Relaxed structures from a DFT study of Zn on Rh's site at the 1/2⟨110⟩ 60° dislocation in Rh (Fm-3m)

They can include metastable forms and reference structures, such as a clean host or a free molecule. Learned potentials proposed many of the starting structures, and made any amorphous part.

The defect in the dipole's cell (Rh629Zn), relaxed in PBEsol with the first 426 atoms held:
630
Lattice="40.6923 0 -0.6684 1.2043 26.2167 0.6924 0 0 8.0214" pbc="T T T"
Rh 39.639 9.877 -0.299
Rh 22.783 5.244 -0.15
Rh 38.204 7.618 -0.202
Rh 35.098 9.699 -0.171
Rh 36.579 11.949 -0.233
Rh 33.828 0.95 -0.06
Rh 30.61 3.037 -0.112
Rh 35.337 3.162 -0.056
Rh 27.461 5.187 -0.125
Rh 32.133 5.243 -0.098
Rh 36.815 5.379 -0.078
Rh 24.398 7.395 -0.107
Rh 29.011 7.377 -0.102
Rh 19.806 7.525 -0.113
Rh 33.62 7.463 -0.122
Rh 25.966 9.565 -0.075
Rh 30.534 9.587 -0.102
Rh 21.406 9.667 -0.066
Rh 32.038 11.811 -0.119
Rh 38.6 1.124 0.007
Rh 40.088 3.338 0.003
Rh 2.021 7.829 0.24
Rh 0.868 5.543 0.703
Rh 36.815 22.917 0.705
Rh 38.303 25.131 0.701
Rh 2.701 1.299 0.774
Rh 40.088 20.876 0.786
Rh 41.566 23.092 0.764
Rh 7.524 1.367 0.937
Rh 4.237 3.482 0.891
Rh 40.325 14.306 0.942
Rh 38.699 18.637 0.91
Rh 12.33 1.321 1.006
Rh 9.119 3.534 1.036
Rh 40.47 7.722 1.049
Rh 38.845 12.043 1.031
Rh 37.264 16.377 1.008
Rh 13.991 3.427 1.091
Rh 5.761 5.64 1.101
Rh 37.373 9.78 1.11
Rh 35.793 14.118 1.095
Rh 25.124 5.201 1.198
Rh 29.797 5.202 1.227
Rh 20.435 5.313 1.179
Rh 34.471 5.305 1.249
Rh 15.682 5.508 1.171
Rh 10.679 5.668 1.161
Rh 22.096 7.448 1.227
Rh 26.704 7.371 1.234
Rh 31.317 7.41 1.23
Rh 35.918 7.533 1.186
Rh 17.535 7.624 1.223
Rh 13.092 7.872 1.235
Rh 32.817 9.634 1.207
Rh 34.31 11.87 1.167
Rh 36.211 1.033 1.312
Rh 32.972 3.09 1.255
Rh 37.709 3.246 1.306
Rh 39.172 5.462 1.281
Rh 8.712 7.89 1.279
Rh 23.683 9.601 1.267
Rh 28.251 9.561 1.252
Rh 19.139 9.757 1.275
Rh 14.644 9.988 1.295
Rh 10.167 10.113 1.344
Rh 16.198 12.118 1.341
Rh 4.257 7.856 1.431
Rh 5.706 10.07 1.444
Rh 7.198 12.293 1.428
Rh 11.697 12.292 1.371
Rh 13.247 14.443 1.402
Rh 8.709 14.504 1.432
Rh 14.805 16.59 1.442
Rh 2.382 25.305 1.436
Rh 2.685 12.212 1.54
Rh 4.172 14.444 1.496
Rh 1.112 16.556 1.548
Rh 5.676 16.668 1.478
Rh 10.244 16.691 1.451
Rh 2.59 18.792 1.498
Rh 7.199 18.879 1.478
Rh 11.812 18.861 1.483
Rh 4.077 21.012 1.474
Rh 13.427 21.012 1.526
Rh 8.749 21.069 1.501
Rh 5.6 23.218 1.488
Rh 7.151 25.407 1.544
Rh 1.209 9.975 1.613
Rh 15.054 23.141 1.586
Rh 10.326 23.24 1.551
Rh 11.919 25.398 1.622
Rh 35.906 25.035 1.999
Rh 0.304 1.219 2.051
Rh 1.797 3.434 2.077
Rh 37.731 20.793 2.1
Rh 39.194 23.009 2.075
Rh 40.692 25.222 2.07
Rh 5.11 1.342 2.204
Rh 40.986 18.722 2.196
Rh 9.931 1.367 2.315
Rh 6.673 3.512 2.323
Rh 3.327 5.594 2.303
Rh 41.111 12.137 2.288
Rh 39.531 16.474 2.272
Rh 36.434 18.532 2.334
Rh 14.732 1.227 2.363
Rh 16.392 3.313 2.441
Rh 11.568 3.517 2.406
Rh 39.639 9.877 2.374
Rh 36.579 11.949 2.441
Rh 38.059 14.212 2.351
Rh 22.783 5.244 2.524
Rh 27.461 5.187 2.549
Rh 18.073 5.403 2.511
Rh 13.223 5.612 2.504
Rh 8.193 5.663 2.482
Rh 38.204 7.618 2.472
Rh 35.098 9.699 2.502
Rh 33.828 0.95 2.613
Rh 30.61 3.037 2.562
Rh 35.337 3.162 2.617
Rh 32.133 5.243 2.576
Rh 36.815 5.379 2.596
Rh 24.398 7.395 2.567
Rh 29.011 7.377 2.572
Rh 19.806 7.525 2.561
Rh 33.62 7.463 2.552
Rh 15.296 7.746 2.563
Rh 10.905 7.923 2.589
Rh 25.966 9.565 2.599
Rh 30.534 9.587 2.572
Rh 21.406 9.667 2.608
Rh 16.886 9.868 2.619
Rh 32.038 11.811 2.554
Rh 38.6 1.124 2.681
Rh 40.088 3.338 2.677
Rh 6.492 7.859 2.666
Rh 7.936 10.096 2.723
Rh 12.404 10.082 2.652
Rh 18.446 12.002 2.666
Rh 13.949 12.223 2.691
Rh 9.446 12.31 2.731
Rh 15.511 14.36 2.73
Rh 4.946 12.263 2.812
Rh 6.442 14.485 2.795
Rh 10.978 14.492 2.751
Rh 3.393 16.621 2.843
Rh 7.96 16.694 2.798
Rh 12.528 16.655 2.783
Rh 4.893 18.845 2.82
Rh 14.114 18.809 2.823
Rh 9.506 18.885 2.816
Rh 1.739 20.95 2.801
Rh 6.413 21.054 2.822
Rh 3.238 23.165 2.794
Rh 4.764 25.371 2.82
Rh 2.021 7.829 2.913
Rh 3.464 10.04 2.855
Rh 1.901 14.385 2.884
Rh 11.086 21.055 2.852
Rh 7.963 23.243 2.859
Rh 12.687 23.206 2.908
Rh 9.538 25.418 2.928
Rh 14.3 25.339 2.979
Rh 2.701 1.299 3.447
Rh 0.868 5.543 3.376
Rh 36.815 22.917 3.379
Rh 41.566 23.092 3.438
Rh 38.303 25.131 3.375
Rh 40.088 20.876 3.459
Rh 7.524 1.367 3.611
Rh 4.237 3.482 3.565
Rh 40.325 14.306 3.616
Rh 38.699 18.637 3.584
Rh 12.33 1.321 3.679
Rh 9.119 3.534 3.71
Rh 40.47 7.722 3.722
Rh 38.845 12.043 3.705
Rh 37.264 16.377 3.682
Rh 13.991 3.427 3.765
Rh 15.682 5.508 3.845
Rh 5.761 5.64 3.775
Rh 10.679 5.668 3.835
Rh 37.373 9.78 3.784
Rh 34.31 11.87 3.84
Rh 35.793 14.118 3.769
Rh 32.972 3.09 3.929
Rh 25.124 5.201 3.871
Rh 29.797 5.202 3.901
Rh 20.435 5.313 3.852
Rh 34.471 5.305 3.923
Rh 22.096 7.448 3.901
Rh 26.704 7.371 3.908
Rh 31.317 7.41 3.904
Rh 35.918 7.533 3.86
Rh 17.535 7.624 3.897
Rh 13.092 7.872 3.909
Rh 23.683 9.601 3.941
Rh 28.251 9.561 3.926
Rh 32.817 9.634 3.881
Rh 19.139 9.757 3.949
Rh 36.211 1.033 3.985
Rh 37.709 3.246 3.98
Rh 39.172 5.462 3.955
Rh 8.712 7.89 3.953
Rh 14.644 9.988 3.969
Rh 10.167 10.113 4.018
Rh 16.198 12.118 4.015
Rh 11.697 12.292 4.044
Rh 4.257 7.856 4.105
Rh 5.706 10.07 4.117
Rh 7.198 12.293 4.102
Rh 13.247 14.443 4.076
Rh 8.709 14.504 4.106
Rh 14.805 16.59 4.116
Rh 10.244 16.691 4.125
Rh 4.077 21.012 4.148
Rh 2.382 25.305 4.11
Rh 2.685 12.212 4.213
Rh 4.172 14.444 4.17
Rh 1.112 16.556 4.222
Rh 5.676 16.668 4.152
Rh 2.59 18.792 4.172
Rh 7.199 18.879 4.152
Rh 11.812 18.861 4.156
Rh 13.427 21.012 4.2
Rh 8.749 21.069 4.175
Rh 5.6 23.218 4.161
Rh 10.326 23.24 4.225
Rh 7.151 25.407 4.217
Rh 1.209 9.975 4.286
Rh 15.054 23.141 4.26
Rh 11.919 25.398 4.295
Rh 0.304 1.219 4.725
Rh 39.194 23.009 4.749
Rh 35.906 25.035 4.672
Rh 40.692 25.222 4.744
Rh 1.797 3.434 4.751
Rh 37.731 20.793 4.774
Rh 5.11 1.342 4.877
Rh 39.531 16.474 4.946
Rh 40.986 18.722 4.87
Rh 14.732 1.227 5.036
Rh 9.931 1.367 4.989
Rh 6.672 3.512 4.996
Rh 3.327 5.594 4.977
Rh 39.639 9.877 5.048
Rh 41.111 12.137 4.962
Rh 38.059 14.212 5.025
Rh 36.434 18.532 5.008
Rh 16.392 3.313 5.115
Rh 11.568 3.517 5.079
Rh 38.204 7.618 5.146
Rh 36.579 11.949 5.114
Rh 30.61 3.037 5.236
Rh 22.783 5.244 5.198
Rh 27.461 5.187 5.223
Rh 32.133 5.243 5.25
Rh 18.073 5.403 5.184
Rh 13.223 5.612 5.177
Rh 8.193 5.663 5.156
Rh 24.398 7.395 5.241
Rh 29.011 7.377 5.246
Rh 19.806 7.525 5.234
Rh 33.62 7.463 5.226
Rh 15.296 7.746 5.237
Rh 30.534 9.587 5.246
Rh 35.098 9.699 5.176
Rh 32.038 11.811 5.228
Rh 33.828 0.95 5.287
Rh 35.337 3.162 5.291
Rh 40.088 3.338 5.35
Rh 36.815 5.379 5.27
Rh 6.492 7.859 5.34
Rh 10.905 7.923 5.263
Rh 25.966 9.565 5.272
Rh 21.406 9.667 5.282
Rh 16.886 9.868 5.293
Rh 12.404 10.082 5.325
Rh 18.446 12.002 5.34
Rh 38.6 1.124 5.354
Rh 7.936 10.096 5.397
Rh 13.949 12.223 5.365
Rh 9.446 12.31 5.404
Rh 15.511 14.36 5.403
Rh 10.978 14.492 5.425
Rh 3.464 10.04 5.529
Rh 4.946 12.263 5.486
Rh 6.442 14.485 5.469
Rh 3.393 16.621 5.517
Rh 7.96 16.694 5.472
Rh 12.528 16.655 5.456
Rh 4.893 18.845 5.494
Rh 14.114 18.809 5.497
Rh 9.506 18.885 5.49
Rh 1.739 20.95 5.475
Rh 6.413 21.054 5.496
Rh 11.086 21.055 5.526
Rh 3.238 23.165 5.468
Rh 7.963 23.243 5.533
Rh 4.764 25.371 5.494
Rh 2.021 7.829 5.587
Rh 1.901 14.385 5.557
Rh 12.687 23.206 5.582
Rh 9.538 25.418 5.602
Rh 14.3 25.339 5.653
Rh 0.868 5.543 6.05
Rh 38.303 25.131 6.049
Rh 2.701 1.299 6.121
Rh 40.088 20.876 6.133
Rh 36.815 22.917 6.052
Rh 41.566 23.092 6.112
Rh 4.237 3.482 6.239
Rh 7.524 1.367 6.284
Rh 40.325 14.306 6.29
Rh 38.699 18.637 6.258
Rh 12.33 1.321 6.353
Rh 13.991 3.427 6.438
Rh 9.119 3.534 6.383
Rh 5.761 5.64 6.449
Rh 40.47 7.722 6.396
Rh 38.845 12.043 6.378
Rh 35.793 14.118 6.442
Rh 37.264 16.377 6.356
Rh 25.124 5.201 6.545
Rh 20.435 5.313 6.526
Rh 15.682 5.508 6.518
Rh 10.679 5.668 6.509
Rh 35.918 7.533 6.533
Rh 37.373 9.78 6.457
Rh 34.31 11.87 6.514
Rh 32.972 3.09 6.603
Rh 29.797 5.202 6.575
Rh 34.471 5.305 6.596
Rh 39.172 5.462 6.629
Rh 22.096 7.448 6.574
Rh 26.704 7.371 6.581
Rh 31.317 7.41 6.577
Rh 17.535 7.624 6.571
Rh 8.712 7.89 6.627
Rh 13.092 7.872 6.583
Rh 23.683 9.601 6.614
Rh 28.251 9.561 6.599
Rh 32.817 9.634 6.554
Rh 19.139 9.757 6.622
Rh 14.644 9.988 6.643
Rh 36.211 1.033 6.659
Rh 37.709 3.246 6.654
Rh 10.167 10.113 6.691
Rh 16.198 12.118 6.689
Rh 11.697 12.292 6.718
Rh 4.257 7.856 6.778
Rh 5.706 10.071 6.791
Rh 7.198 12.293 6.775
Rh 4.172 14.444 6.843
Rh 13.247 14.443 6.75
Rh 8.709 14.504 6.78
Rh 14.805 16.59 6.79
Rh 5.676 16.668 6.826
Rh 10.244 16.691 6.799
Rh 2.59 18.792 6.846
Rh 7.199 18.879 6.826
Rh 11.812 18.861 6.83
Rh 4.077 21.012 6.821
Rh 8.749 21.069 6.848
Rh 5.6 23.218 6.835
Rh 2.382 25.305 6.784
Rh 2.685 12.212 6.887
Rh 1.112 16.556 6.895
Rh 13.427 21.012 6.874
Rh 15.054 23.141 6.934
Rh 10.326 23.24 6.898
Rh 7.151 25.407 6.891
Rh 1.209 9.975 6.96
Rh 11.919 25.398 6.969
Rh 35.906 25.035 7.346
Rh 0.304 1.219 7.398
Rh 1.797 3.434 7.424
Rh 37.731 20.793 7.447
Rh 39.194 23.009 7.422
Rh 40.692 25.222 7.417
Rh 40.986 18.722 7.544
Rh 5.11 1.342 7.551
Rh 41.111 12.137 7.635
Rh 39.531 16.474 7.62
Rh 14.732 1.227 7.71
Rh 9.931 1.367 7.662
Rh 6.672 3.512 7.67
Rh 3.327 5.594 7.651
Rh 38.059 14.212 7.698
Rh 36.434 18.532 7.681
Rh 16.392 3.313 7.788
Rh 11.568 3.517 7.753
Rh 8.193 5.663 7.829
Rh 18.073 5.403 7.858
Rh 13.223 5.612 7.851
Rh 15.296 7.746 7.911
Rh 10.905 7.924 7.936
Rh 6.492 7.859 8.014
Rh 16.886 9.868 7.967
Rh 12.404 10.082 7.999
Rh 18.446 12.002 8.014
Rh 13.949 12.223 8.038
Rh 7.936 10.096 8.07
Rh 9.446 12.31 8.078
Rh 15.511 14.36 8.078
Rh 6.442 14.485 8.143
Rh 10.978 14.492 8.1
Rh 7.96 16.694 8.146
Rh 12.528 16.655 8.131
Rh 1.739 20.95 8.149
Rh 3.238 23.165 8.142
Rh 3.464 10.04 8.202
Rh 4.946 12.263 8.16
Rh 1.901 14.385 8.232
Rh 3.393 16.621 8.191
Rh 4.893 18.845 8.168
Rh 14.114 18.809 8.171
Rh 9.506 18.885 8.164
Rh 6.413 21.054 8.171
Rh 11.086 21.055 8.2
Rh 7.963 23.243 8.207
Rh 4.764 25.371 8.168
Rh 12.687 23.206 8.256
Rh 14.3 25.339 8.327
Rh 9.538 25.418 8.276
Rh 19.524 1.008 -0.281
Rh 29.054 0.843 -0.163
Rh 24.29 0.851 -0.24
Rh 25.885 3.014 -0.172
Rh 21.158 3.113 -0.208
Rh 33.526 14.041 -0.164
Rh 27.501 11.751 -0.057
Rh 29.013 13.962 -0.053
Rh 22.964 11.814 -0.027
Rh 24.514 13.965 0.004
Rh 26.045 16.154 0.032
Rh 23.127 18.39 0.138
Rh 27.505 18.379 0.099
Zn 25.501 20.593 0.208
Rh 30.464 20.612 0.285
Rh 22.227 22.825 0.284
Rh 27.109 22.718 0.353
Rh 23.881 24.927 0.376
Rh 31.98 22.771 0.499
Rh 28.701 24.892 0.451
Rh 33.512 24.957 0.606
Rh 35.347 20.712 0.677
Rh 17.13 1.118 1.041
Rh 26.671 0.835 1.129
Rh 21.91 0.915 1.075
Rh 23.524 3.048 1.145
Rh 18.782 3.206 1.116
Rh 34.19 18.426 1.134
Rh 31.448 0.887 1.231
Rh 28.248 3.011 1.193
Rh 31.265 13.991 1.237
Rh 32.747 16.212 1.192
Rh 25.233 11.763 1.297
Rh 29.768 11.771 1.254
Rh 20.701 11.897 1.319
Rh 26.765 13.945 1.316
Rh 28.273 16.161 1.326
Rh 22.262 14.033 1.357
Rh 17.765 14.254 1.383
Rh 23.808 16.171 1.395
Rh 19.326 16.389 1.429
Rh 29.723 18.392 1.383
Rh 25.309 18.342 1.45
Rh 20.918 18.516 1.485
Rh 16.405 18.731 1.489
Rh 22.925 20.631 1.549
Rh 18.127 20.854 1.539
Rh 28.053 20.591 1.582
Rh 19.814 22.946 1.608
Rh 24.626 22.732 1.659
Rh 29.55 22.744 1.742
Rh 26.279 24.879 1.741
Rh 21.479 25.027 1.691
Rh 16.686 25.248 1.659
Rh 32.902 20.662 1.768
Rh 31.109 24.915 1.858
Rh 34.419 22.824 1.977
Rh 24.292 0.855 2.433
Rh 19.522 1.01 2.393
Rh 35.003 16.279 2.436
Rh 29.06 0.848 2.512
Rh 25.885 3.014 2.502
Rh 21.158 3.112 2.467
Rh 33.527 14.041 2.51
Rh 22.964 11.813 2.646
Rh 27.501 11.752 2.617
Rh 29.013 13.963 2.622
Rh 30.505 16.183 2.605
Rh 31.957 18.394 2.613
Rh 24.514 13.962 2.677
Rh 20.013 14.14 2.708
Rh 26.045 16.137 2.702
Rh 21.568 16.27 2.753
Rh 17.072 16.498 2.774
Rh 23.122 18.379 2.812
Rh 27.498 18.372 2.772
Rh 18.675 18.631 2.825
Rh 25.56 20.583 2.874
Rh 20.502 20.751 2.884
Rh 15.77 20.943 2.872
Rh 17.426 23.052 2.935
Rh 30.474 20.616 2.962
Rh 27.096 22.715 3.018
Rh 22.213 22.822 2.964
Rh 19.078 25.142 3.009
Rh 23.878 24.929 3.053
Rh 28.69 24.886 3.123
Rh 31.986 22.777 3.172
Rh 33.513 24.958 3.28
Rh 35.344 20.711 3.352
Rh 21.916 0.903 3.749
Rh 17.129 1.118 3.715
Rh 26.673 0.834 3.802
Rh 23.523 3.048 3.818
Rh 18.781 3.205 3.789
Rh 34.191 18.426 3.808
Rh 31.448 0.886 3.906
Rh 28.247 3.012 3.867
Rh 29.769 11.771 3.928
Rh 31.266 13.99 3.911
Rh 32.748 16.212 3.866
Rh 25.234 11.764 3.971
Rh 20.7 11.896 3.993
Rh 22.261 14.033 4.032
Rh 26.763 13.956 3.992
Rh 28.275 16.166 4
Rh 17.765 14.255 4.057
Rh 23.809 16.17 4.069
Rh 19.326 16.388 4.103
Rh 25.306 18.332 4.127
Rh 29.723 18.395 4.056
Rh 20.916 18.514 4.158
Rh 16.405 18.731 4.162
Rh 22.992 20.64 4.218
Rh 28.035 20.593 4.249
Rh 18.134 20.854 4.212
Rh 24.649 22.719 4.329
Rh 19.81 22.949 4.282
Rh 16.685 25.249 4.333
Rh 32.885 20.661 4.439
Rh 29.548 22.742 4.415
Rh 26.282 24.883 4.417
Rh 21.471 25.03 4.362
Rh 31.105 24.913 4.53
Rh 34.417 22.822 4.65
Rh 24.293 0.855 5.109
Rh 19.523 1.009 5.068
Rh 21.158 3.113 5.138
Rh 35.003 16.279 5.11
Rh 29.06 0.848 5.185
Rh 25.885 3.014 5.176
Rh 33.526 14.041 5.184
Rh 22.964 11.813 5.32
Rh 27.501 11.753 5.29
Rh 29.013 13.963 5.295
Rh 30.505 16.181 5.278
Rh 31.958 18.39 5.287
Rh 24.513 13.962 5.353
Rh 20.013 14.139 5.382
Rh 26.045 16.139 5.377
Rh 21.568 16.269 5.427
Rh 17.072 16.499 5.448
Rh 27.496 18.374 5.447
Rh 23.121 18.38 5.484
Rh 18.675 18.631 5.499
Rh 20.502 20.752 5.547
Rh 15.772 20.943 5.544
Rh 25.557 20.573 5.573
Rh 30.474 20.614 5.635
Rh 22.217 22.825 5.629
Rh 17.426 23.052 5.609
Rh 27.088 22.712 5.707
Rh 23.877 24.931 5.722
Rh 19.078 25.142 5.684
Rh 31.986 22.776 5.849
Rh 28.689 24.885 5.798
Rh 35.347 20.711 6.025
Rh 33.513 24.958 5.954
Rh 21.91 0.916 6.422
Rh 17.13 1.118 6.389
Rh 26.67 0.834 6.475
Rh 23.524 3.048 6.492
Rh 28.247 3.011 6.541
Rh 18.781 3.206 6.463
Rh 32.747 16.212 6.54
Rh 34.191 18.426 6.481
Rh 31.448 0.886 6.58
Rh 25.233 11.763 6.645
Rh 29.768 11.771 6.602
Rh 31.265 13.991 6.584
Rh 20.7 11.897 6.667
Rh 26.765 13.945 6.667
Rh 22.261 14.032 6.706
Rh 17.765 14.254 6.731
Rh 23.807 16.169 6.744
Rh 28.273 16.163 6.674
Rh 29.724 18.392 6.726
Rh 19.326 16.389 6.777
Rh 25.303 18.325 6.805
Rh 20.918 18.517 6.833
Rh 16.405 18.731 6.836
Rh 22.91 20.63 6.885
Rh 28.047 20.588 6.915
Rh 18.127 20.854 6.886
Rh 24.637 22.725 7.001
Rh 19.814 22.946 6.956
Rh 21.479 25.027 7.036
Rh 16.686 25.248 7.006
Rh 32.901 20.661 7.114
Rh 29.546 22.741 7.088
Rh 26.277 24.876 7.093
Rh 31.108 24.913 7.203
Rh 34.418 22.823 7.325
Rh 35.003 16.279 7.784
Rh 30.505 16.181 7.953
Rh 31.955 18.394 7.962
Rh 20.014 14.141 8.056
Rh 21.568 16.272 8.101
Rh 17.073 16.499 8.122
Rh 18.677 18.634 8.173
Rh 20.506 20.752 8.227
Rh 15.773 20.943 8.219
Rh 17.428 23.052 8.283
Rh 19.078 25.142 8.357
